Relaxed structures from a DFT study of Pd on Ti's site in TiSi2 (Fddd)

They can include metastable forms and reference structures, such as a clean host or a free molecule. Learned potentials proposed many of the starting structures, and made any amorphous part.

A periodic cell (PdSi64Ti31), relaxed in PBEsol:
96
Lattice="0 8.1787 -8.4994 0 -8.1787 -8.4994 -9.5211 8.1787 0" pbc="T T T"
Si -1.191 -0.691 -14.876
Ti -1.191 2.047 -14.876
Si -3.58 3.388 -14.876
Si -5.949 4.813 -14.875
Ti -8.337 6.146 -14.879
Si -8.324 8.883 -14.876
Si -2.391 1.341 -12.76
Si -4.761 2.756 -12.754
Ti -7.16 4.075 -12.759
Ti -2.387 4.091 -12.752
Si -4.769 5.426 -12.755
Si -7.134 6.846 -12.755
Ti -9.517 8.181 -12.752
Si -7.143 9.515 -12.754
Si -9.513 10.93 -12.759
Si -2.381 -1.326 -12.743
Si -9.517 5.409 -12.746
Si -1.2 -4.807 -10.617
Ti -1.194 -2.043 -10.626
Si -3.57 -0.7 -10.63
Si -5.952 0.699 -10.626
Si -1.2 0.722 -10.635
Ti -8.339 2.046 -10.625
Ti -3.564 2.046 -10.627
Si -5.952 3.377 -10.626
Si -1.182 3.371 -10.634
Si -8.329 4.802 -10.623
Si -3.574 4.802 -10.628
Ti -5.952 6.136 -10.626
Ti -1.189 6.135 -10.626
Si -8.329 7.47 -10.629
Si -3.575 7.47 -10.623
Si -5.952 8.895 -10.626
Ti -8.34 10.226 -10.627
Si -8.333 12.972 -10.63
Si -2.391 -5.427 -8.493
Si -2.381 -2.76 -8.509
Si -4.757 -1.34 -8.505
Ti -7.14 -0.001 -8.502
Ti -2.372 -0.015 -8.505
Si -9.513 1.341 -8.493
Si -4.766 1.352 -8.514
Si -7.143 2.756 -8.497
Si -2.398 2.809 -8.504
Ti -9.516 4.091 -8.501
Ti -4.743 4.075 -8.493
Ti -0.01 4.108 -8.505
Si -7.134 5.426 -8.497
Si -2.387 5.408 -8.506
Si -4.769 6.846 -8.497
Si -9.517 6.863 -8.506
Si -0.001 6.853 -8.509
Ti -7.16 8.196 -8.494
Ti -2.387 8.181 -8.501
Si -9.506 9.461 -8.504
Si -4.761 9.515 -8.498
Si -7.138 10.919 -8.514
Si -7.146 13.611 -8.505
Si -1.191 -3.395 -6.376
Ti -3.567 -2.054 -6.38
Si -1.191 -0.823 -6.376
Si -5.955 -0.72 -6.376
Si -3.642 0.65 -6.405
Ti -5.939 2.046 -6.376
Pd -1.191 2.048 -6.375
Si -8.324 3.388 -6.375
Si -5.955 4.813 -6.377
Si -1.191 4.917 -6.376
Ti -8.337 6.125 -6.373
Ti -3.566 6.146 -6.373
Si -5.949 7.458 -6.377
Si -3.579 8.883 -6.376
Ti -5.965 10.225 -6.376
Si -8.261 11.622 -6.405
Si -3.643 3.443 -6.347
Si -8.261 8.829 -6.348
Ti -4.743 0.018 -4.259
Ti -7.14 4.094 -4.251
Ti -4.764 8.178 -4.251
Si -0.001 -2.76 -4.243
Si -2.387 -1.316 -4.246
Ti -0.01 -0.015 -4.247
Si -2.398 1.282 -4.248
Si -4.766 2.741 -4.238
Ti -2.372 4.108 -4.247
Si -4.757 5.433 -4.248
Si -7.146 6.839 -4.248
Si -7.138 9.531 -4.238
Si -9.505 10.989 -4.247
Si -1.182 0.721 -2.119
Ti -3.564 2.047 -2.125
Si -5.952 3.394 -2.126
Si -3.57 4.793 -2.122
Ti -5.952 6.136 -2.126
Si -8.333 7.478 -2.122
Ti -4.764 4.094 -0.002
